Relaxed structures from a DFT study of F on O's site in a stack of monoclinic ZrO2(010) between TiN(001) electrodes with 5.5 more O per nm²

They can include metastable forms and reference structures, such as a clean host or a free molecule. Learned potentials proposed many of the starting structures, and made any amorphous part.

A periodic cell (FN60O123Ti60Zr56), relaxed in r2SCAN:
300
Lattice="10.6607 0 0 3.6445 10.1684 0 0.5174 -0.2549 30.6042" pbc="T T T"
Ti 5.84 7.711 0.013
N 11.256 2.257 0.12
N 11.961 6.405 0.147
Ti 9.875 6.659 0.064
N 6.125 9.849 0.116
N 8.938 0.423 0.203
N 4.84 1.318 0.154
N 7.216 3.04 0.165
N 3.057 3.9 0.203
N 5.414 5.628 0.196
N 7.847 7.244 0.236
N 3.684 8.145 0.2
N 10.231 8.949 0.234
N 9.572 4.699 0.256
Ti 11.329 2.157 2.143
N 0.367 0.089 2.231
Ti 8.983 0.502 2.206
N 6.887 0.926 2.204
Ti 4.801 1.354 2.189
N 2.739 1.769 2.203
N 9.267 2.595 2.203
Ti 7.21 3.026 2.222
N 5.123 3.473 2.176
Ti 3.043 3.837 2.231
N 11.66 4.295 2.176
N 7.504 5.147 2.228
N 3.372 6.029 2.189
N 9.906 6.827 2.221
N 5.766 7.725 2.199
Ti 3.691 8.198 2.219
N 12.285 8.542 2.201
N 8.154 9.393 2.172
Ti 6.061 9.89 2.188
Ti 9.585 4.674 2.261
Ti 5.428 5.587 2.263
Ti 11.977 6.421 2.254
Ti 7.84 7.256 2.278
Ti 10.232 8.986 2.27
N 8.955 0.505 4.35
N 4.812 1.345 4.316
Ti 2.741 1.764 4.335
N 11.343 2.19 4.324
Ti 9.283 2.604 4.346
N 7.206 3.038 4.328
Ti 5.122 3.456 4.332
N 3.061 3.886 4.333
Ti 11.669 4.283 4.31
N 5.443 5.593 4.341
Ti 3.373 6.013 4.309
N 11.971 6.42 4.336
Ti 5.755 7.727 4.323
N 3.69 8.138 4.348
N 10.212 8.969 4.345
Ti 8.142 9.411 4.295
N 6.074 9.829 4.321
Ti 0.356 0.099 4.384
Ti 6.893 0.926 4.352
N 9.59 4.716 4.352
Ti 7.511 5.145 4.35
Ti 9.9 6.835 4.353
N 7.827 7.278 4.356
Ti 12.286 8.56 4.363
Ti 4.803 1.318 6.433
Ti 7.235 3.031 6.43
Ti 3.051 3.892 6.45
Ti 9.6 4.677 6.447
Ti 5.427 5.622 6.431
Ti 12.001 6.396 6.426
Ti 7.795 7.309 6.436
Ti 10.183 8.995 6.433
N 0.344 0.087 6.52
Ti 8.955 0.55 6.465
N 6.888 0.928 6.484
N 2.755 1.767 6.458
Ti 11.352 2.216 6.49
N 9.287 2.609 6.496
N 5.144 3.465 6.455
N 11.668 4.306 6.503
N 7.518 5.161 6.469
N 3.376 6.013 6.494
N 9.89 6.84 6.491
N 5.746 7.717 6.487
Ti 3.702 8.107 6.458
N 12.278 8.561 6.5
N 8.135 9.398 6.481
Ti 6.073 9.828 6.467
N 4.861 1.394 8.409
N 3.125 3.851 8.447
N 5.475 5.567 8.431
N 11.954 6.481 8.42
N 5.989 9.823 8.43
N 11.398 2.179 8.482
N 7.226 3.041 8.514
N 9.568 4.698 8.466
N 7.833 7.297 8.511
N 10.178 8.968 8.463
N 8.933 0.561 8.604
Ti 5.155 3.47 8.571
Ti 9.892 6.786 8.591
N 3.664 8.113 8.588
Ti 12.244 8.499 8.648
Ti 0.322 0.154 8.704
Ti 6.897 0.961 8.664
Ti 7.459 5.171 8.723
Ti 5.74 7.769 8.805
Ti 3.35 6.009 8.918
Ti 2.863 1.682 9
Ti 9.325 2.714 9.037
Ti 11.739 4.301 8.953
Ti 8.213 9.327 8.955
O 3.676 0.425 10.262
O 2.08 5.19 10.338
O 5.091 3.379 10.528
O 10.668 3.592 10.488
O 10.106 6.29 10.5
O 10.74 0.562 10.636
O 6.809 0.835 10.593
O 7.479 5.059 10.558
O 4.34 6.071 10.595
O 6.053 8.141 10.56
O 11.982 8.628 10.559
O 2.468 2.535 10.695
O 8.884 8.692 10.748
O 8.572 2.521 10.953
Zr 8.788 0.308 11.459
Zr 3.514 4.383 11.531
Zr 9.146 4.672 11.568
Zr 6.42 2.513 11.837
Zr 10.405 7.777 11.807
Zr 11.524 2.152 11.937
Zr 7.73 9.833 11.998
Zr 5.199 7.192 12.131
O 4.874 1.316 12.788
O 3.574 6.086 12.922
O 9.153 6.327 12.852
O 10.049 1.079 12.998
O 2.186 0.917 13.069
O 7.47 1.092 13.14
O 2.258 3.555 13.094
O 10.337 3.629 13.123
O 4.979 3.712 13.119
O 7.67 3.701 13.104
O 11.969 8.761 13.055
O 4.122 8.587 13.159
O 6.691 8.565 13.179
O 9.301 8.887 13.246
F 11.629 6.225 13.294
O 6.381 6.145 13.378
Zr 3.606 2.282 14.132
Zr 13.318 7.428 14.116
Zr 8.905 2.31 14.175
Zr 8.016 7.299 14.224
Zr 6.219 4.528 14.622
Zr 11.573 4.494 14.649
Zr 5.338 9.617 14.576
Zr 10.722 9.677 14.623
O 3.438 0.555 15.264
O 2.501 5.68 15.347
O 8.709 0.62 15.397
O 7.886 5.647 15.405
O 2.126 3.153 15.704
O 4.776 3.183 15.663
O 7.461 3.153 15.728
O 10.147 3.194 15.68
O 3.884 8.275 15.667
O 6.553 8.283 15.744
O 9.25 8.26 15.71
O 11.898 8.28 15.691
O 0.768 0.601 15.99
O 6.06 0.619 15.994
O 5.23 5.672 16.034
O 10.565 5.676 15.993
Zr 3.538 4.601 16.755
Zr 8.892 4.565 16.803
Zr 8.015 9.661 16.765
Zr 13.355 9.665 16.774
Zr 6.172 2.289 17.226
Zr 11.52 2.271 17.236
Zr 5.317 7.373 17.227
Zr 10.651 7.373 17.212
O 4.446 1.211 17.912
O 9.807 1.209 17.938
O 3.597 6.298 17.922
O 8.952 6.285 17.936
O 12.095 8.76 18.246
O 2.286 3.675 18.253
O 4.953 3.683 18.326
O 7.619 3.676 18.28
O 10.291 3.678 18.329
O 4.102 8.773 18.328
O 6.77 8.762 18.272
O 9.432 8.769 18.33
O 1.8 1.197 18.668
O 7.117 1.205 18.666
O 6.267 6.293 18.676
O 11.599 6.291 18.671
Zr 3.517 2.296 19.385
Zr 8.846 2.289 19.394
Zr 7.996 7.376 19.39
Zr 13.323 7.381 19.389
Zr 6.225 4.574 19.833
Zr 11.556 4.579 19.828
Zr 5.376 9.65 19.838
Zr 10.697 9.656 19.829
O 3.462 0.564 20.525
O 8.784 0.567 20.526
O 2.63 5.648 20.52
O 7.958 5.644 20.523
O 2.124 3.185 20.933
O 4.789 3.18 20.87
O 10.111 3.187 20.867
O 3.938 8.263 20.873
O 6.601 8.259 20.94
O 9.267 8.263 20.874
O 11.931 8.263 20.925
O 7.455 3.186 20.962
O 0.776 0.578 21.268
O 6.13 0.563 21.29
O 5.298 5.644 21.303
O 10.619 5.649 21.295
Zr 3.568 4.569 22.002
Zr 8.895 4.57 22.015
Zr 8.036 9.651 22
Zr 13.377 9.662 21.993
Zr 6.183 2.3 22.442
Zr 11.505 2.314 22.431
Zr 10.659 7.377 22.43
Zr 5.338 7.366 22.455
O 4.478 1.196 23.14
O 3.608 6.286 23.147
O 8.929 6.302 23.142
O 9.793 1.206 23.179
O 2.298 3.699 23.488
O 7.648 3.689 23.541
O 10.304 3.7 23.533
O 6.758 8.748 23.48
O 4.084 8.754 23.523
O 9.424 8.76 23.533
O 12.086 8.773 23.462
O 4.973 3.678 23.552
O 1.816 1.21 23.807
O 7.147 1.243 23.882
O 6.258 6.276 23.929
O 11.621 6.292 23.878
Zr 3.514 2.285 24.587
Zr 8.884 2.312 24.646
Zr 7.965 7.349 24.613
Zr 13.299 7.355 24.593
Zr 5.305 9.707 25.021
Zr 10.669 9.695 24.979
Zr 6.268 4.544 25.109
Zr 11.595 4.603 25.083
O 3.333 0.591 25.736
O 7.917 5.696 25.828
O 8.637 0.678 25.875
O 2.613 5.668 25.874
O 4.825 3.115 26.082
O 2.185 3.155 26.137
O 10.209 3.261 26.054
O 3.838 8.286 26.052
O 9.193 8.268 26.093
O 11.883 8.365 26.087
O 6.487 8.319 26.18
O 5.876 0.519 26.344
O 11.244 0.66 26.31
O 7.518 3.219 26.307
O 10.566 5.822 26.409
O 5.196 5.591 26.469
Zr 7.886 9.632 27.222
Zr 13.312 9.664 27.247
Zr 3.609 4.408 27.285
Zr 9.077 4.658 27.278
Zr 5.118 7.326 27.531
Zr 6.207 2.097 27.563
Zr 11.561 2.243 27.642
Zr 10.585 7.634 27.598
O 4.428 1.124 28.377
O 4.203 8.918 28.465
O 10.031 3.308 28.586
O 2.061 3.782 28.633
O 12.257 8.379 28.642
O 2.083 0.802 28.668
O 7.44 0.957 28.693
O 10.206 0.972 28.695
O 5.278 3.506 28.707
O 3.898 5.985 28.67
O 9.153 8.785 28.673
O 7.769 4.834 28.77
O 10.144 6.156 28.823
O 6.582 7.628 28.792
Ti 0.757 -0.116 29.966
Ti 3.357 1.232 30.056
Ti 9.8 2.4 30.266
Ti 7.394 0.766 30.491
Ti 12.301 4.015 30.529
Ti 7.962 4.89 30.532
Ti 5.522 3.339 30.581
Ti 3.893 5.896 30.583
Ti 12.681 8.303 30.556
Ti 8.814 9.024 30.597

A periodic cell (FN60O123Ti60Zr56), relaxed in HSE06:
300
Lattice="10.6607 0 0 3.6445 10.1684 0 0.5174 -0.2549 30.6042" pbc="T T T"
Ti 4.985 3.654 0.007
Ti 3.365 6.181 0.009
Ti 8.308 9.226 0.006
Ti 9.87 6.664 0.091
Ti 5.819 7.711 0.051
N 6.166 9.852 0.115
N 8.922 0.423 0.211
N 4.851 1.329 0.174
N 11.169 2.328 0.155
N 7.2 3.07 0.196
N 3.044 3.947 0.224
N 5.394 5.648 0.211
N 11.954 6.421 0.168
N 3.67 8.163 0.219
N 10.227 8.956 0.245
N 9.546 4.721 0.275
N 7.848 7.258 0.254
Ti 11.29 2.169 2.138
N 0.362 0.109 2.242
Ti 8.962 0.526 2.213
N 6.873 0.954 2.209
Ti 4.806 1.364 2.197
N 2.728 1.785 2.207
N 9.243 2.625 2.222
N 5.104 3.499 2.182
N 11.648 4.32 2.181
N 7.487 5.174 2.241
N 3.36 6.062 2.193
N 9.9 6.842 2.233
N 5.751 7.747 2.204
Ti 3.68 8.255 2.224
N 12.28 8.562 2.207
N 8.144 9.409 2.171
Ti 6.067 9.933 2.214
Ti 7.206 3.043 2.255
Ti 3.004 3.823 2.264
Ti 9.594 4.691 2.31
Ti 5.393 5.614 2.305
Ti 11.976 6.45 2.287
Ti 7.84 7.279 2.316
Ti 10.215 9.012 2.301
N 8.941 0.529 4.342
N 4.798 1.368 4.32
Ti 2.723 1.781 4.337
N 11.335 2.211 4.322
N 7.19 3.067 4.33
Ti 5.1 3.487 4.326
N 3.053 3.908 4.335
Ti 11.669 4.29 4.315
Ti 7.487 5.177 4.348
Ti 3.372 6.039 4.304
N 11.957 6.438 4.342
Ti 5.753 7.744 4.32
N 3.678 8.163 4.349
Ti 8.149 9.426 4.293
N 6.061 9.85 4.324
Ti 0.324 0.129 4.391
Ti 6.898 0.946 4.366
Ti 9.272 2.619 4.359
N 9.577 4.741 4.356
N 5.434 5.619 4.353
Ti 9.885 6.864 4.354
N 7.819 7.3 4.368
Ti 12.266 8.593 4.366
N 10.207 8.99 4.354
Ti 8.931 0.584 6.437
Ti 4.795 1.337 6.438
N 2.746 1.787 6.437
Ti 7.226 3.066 6.403
N 5.136 3.494 6.449
Ti 3.029 3.909 6.423
Ti 9.614 4.7 6.407
Ti 5.398 5.662 6.406
Ti 12.01 6.411 6.401
Ti 7.782 7.337 6.42
Ti 3.699 8.116 6.445
Ti 10.151 9.009 6.417
N 0.324 0.117 6.508
N 6.87 0.961 6.492
Ti 11.336 2.252 6.476
N 9.273 2.633 6.508
N 11.662 4.325 6.508
N 7.51 5.183 6.468
N 3.367 6.041 6.491
N 9.889 6.855 6.489
N 5.73 7.75 6.495
N 12.271 8.584 6.506
N 8.122 9.424 6.481
Ti 6.08 9.851 6.461
N 4.838 1.458 8.391
N 3.125 3.87 8.426
N 9.576 4.725 8.447
N 5.455 5.603 8.424
N 11.952 6.49 8.415
N 5.94 9.873 8.421
N 11.385 2.2 8.454
N 7.207 3.074 8.492
N 7.84 7.326 8.505
N 10.169 8.973 8.451
N 8.911 0.597 8.595
Ti 6.906 1.043 8.634
Ti 5.13 3.53 8.551
Ti 9.913 6.737 8.581
N 3.65 8.129 8.567
Ti 12.236 8.498 8.629
Ti 0.293 0.212 8.662
Ti 7.454 5.186 8.701
Ti 5.689 7.788 8.787
Ti 11.744 4.298 8.93
Ti 3.345 6.008 8.913
Ti 2.903 1.631 9.008
Ti 9.31 2.759 8.98
Ti 8.283 9.241 8.955
O 3.724 0.365 10.227
O 2.086 5.148 10.319
O 6.785 0.881 10.548
O 5.092 3.411 10.523
O 10.662 3.592 10.466
O 7.518 5.084 10.521
O 10.125 6.288 10.498
O 6.004 8.12 10.533
O 11.963 8.675 10.541
O 10.732 0.592 10.593
O 4.302 6.077 10.605
O 2.477 2.481 10.677
O 8.906 8.67 10.752
O 8.554 2.544 10.914
Zr 8.778 0.376 11.371
Zr 3.515 4.389 11.534
Zr 9.155 4.666 11.552
Zr 6.398 2.509 11.834
Zr 10.422 7.765 11.809
Zr 11.532 2.148 11.918
Zr 7.749 9.818 11.986
Zr 5.196 7.185 12.133
O 4.855 1.31 12.768
O 9.162 6.324 12.839
O 10.022 1.092 12.928
O 3.591 6.072 12.931
O 2.166 0.913 13.092
O 7.472 1.068 13.104
O 2.265 3.533 13.085
O 10.34 3.613 13.117
O 4.98 3.691 13.123
O 7.662 3.675 13.091
O 11.952 8.674 13.085
O 4.137 8.554 13.193
O 6.702 8.555 13.16
O 9.304 8.879 13.236
F 11.651 6.163 13.312
O 6.383 6.138 13.379
Zr 3.602 2.265 14.133
Zr 13.326 7.395 14.135
Zr 8.903 2.288 14.15
Zr 8.021 7.281 14.213
Zr 6.224 4.518 14.619
Zr 5.356 9.598 14.584
Zr 10.743 9.647 14.61
Zr 11.577 4.465 14.655
O 3.451 0.535 15.262
O 8.725 0.592 15.365
O 2.506 5.649 15.359
O 7.897 5.627 15.39
O 2.127 3.132 15.704
O 7.458 3.144 15.721
O 4.776 3.172 15.66
O 10.143 3.174 15.67
O 9.26 8.241 15.7
O 3.889 8.261 15.684
O 6.563 8.268 15.742
O 11.907 8.271 15.711
O 0.771 0.578 15.99
O 6.076 0.59 15.994
O 5.238 5.65 16.04
O 10.571 5.645 16.002
Zr 8.9 4.547 16.795
Zr 3.552 4.583 16.761
Zr 8.037 9.642 16.759
Zr 13.363 9.649 16.771
Zr 11.525 2.245 17.235
Zr 6.181 2.261 17.22
Zr 10.659 7.347 17.215
Zr 5.326 7.352 17.231
O 4.465 1.186 17.911
O 9.818 1.187 17.935
O 3.621 6.272 17.934
O 8.966 6.261 17.937
O 2.302 3.644 18.252
O 4.97 3.648 18.328
O 7.635 3.646 18.275
O 10.305 3.646 18.325
O 4.117 8.743 18.332
O 6.788 8.732 18.268
O 9.45 8.736 18.328
O 12.113 8.732 18.252
O 1.816 1.177 18.662
O 7.135 1.184 18.659
O 6.286 6.271 18.674
O 11.619 6.269 18.666
Zr 3.525 2.269 19.38
Zr 8.851 2.265 19.389
Zr 8.003 7.351 19.386
Zr 13.33 7.358 19.387
Zr 6.234 4.559 19.834
Zr 11.565 4.562 19.826
Zr 5.387 9.635 19.837
Zr 10.708 9.641 19.828
O 3.461 0.548 20.527
O 8.782 0.551 20.529
O 2.622 5.634 20.53
O 7.953 5.628 20.53
O 2.124 3.175 20.931
O 4.786 3.174 20.87
O 10.111 3.177 20.863
O 3.941 8.255 20.872
O 6.604 8.253 20.941
O 9.27 8.254 20.868
O 11.934 8.255 20.925
O 7.454 3.177 20.962
O 6.125 0.55 21.279
O 0.777 0.562 21.261
O 5.293 5.629 21.296
O 10.614 5.63 21.284
Zr 8.902 4.549 22.009
Zr 3.573 4.556 21.997
Zr 8.049 9.639 21.996
Zr 13.391 9.65 21.988
Zr 6.184 2.278 22.442
Zr 11.513 2.292 22.431
Zr 10.67 7.352 22.422
Zr 5.345 7.347 22.453
O 4.49 1.181 23.141
O 8.95 6.277 23.14
O 9.81 1.19 23.174
O 3.627 6.267 23.151
O 2.307 3.674 23.485
O 7.655 3.664 23.541
O 10.313 3.672 23.529
O 4.106 8.731 23.522
O 6.782 8.715 23.48
O 9.448 8.734 23.52
O 12.109 8.742 23.457
O 4.982 3.649 23.558
O 1.829 1.192 23.806
O 7.166 1.218 23.866
O 6.276 6.256 23.922
O 11.633 6.276 23.879
Zr 3.512 2.271 24.586
Zr 8.886 2.29 24.633
Zr 7.982 7.315 24.597
Zr 13.313 7.332 24.589
Zr 5.331 9.693 25.025
Zr 10.701 9.672 24.966
Zr 6.264 4.537 25.114
Zr 11.587 4.594 25.089
O 3.349 0.576 25.727
O 7.914 5.678 25.822
O 8.658 0.655 25.851
O 2.603 5.655 25.872
O 3.862 8.266 26.045
O 4.8 3.117 26.093
O 2.168 3.154 26.144
O 10.186 3.25 26.052
O 9.233 8.242 26.067
O 11.906 8.35 26.085
O 6.515 8.312 26.2
O 5.909 0.504 26.333
O 11.276 0.64 26.315
O 7.495 3.211 26.319
O 10.56 5.788 26.432
O 5.194 5.581 26.477
Zr 7.958 9.593 27.166
Zr 13.342 9.64 27.219
Zr 3.593 4.419 27.297
Zr 9.061 4.637 27.281
Zr 6.166 2.098 27.564
Zr 11.55 2.242 27.648
Zr 5.127 7.309 27.551
Zr 10.612 7.616 27.613
O 4.423 1.041 28.379
O 4.22 8.926 28.463
O 10.036 3.316 28.598
O 2.052 3.792 28.642
O 12.26 8.402 28.646
O 2.035 0.884 28.742
O 10.184 0.949 28.658
O 7.393 1.023 28.731
O 5.244 3.473 28.729
O 3.9 5.986 28.679
O 9.157 8.739 28.658
O 7.805 4.847 28.803
O 6.544 7.578 28.839
O 10.196 6.172 28.857
Ti 0.677 -0.059 29.908
Ti 3.422 1.157 30.057
Ti 9.788 2.55 30.324
Ti 7.382 0.832 30.508
Ti 12.333 4.039 30.536
Ti 7.932 4.935 30.566
Ti 12.649 8.322 30.578
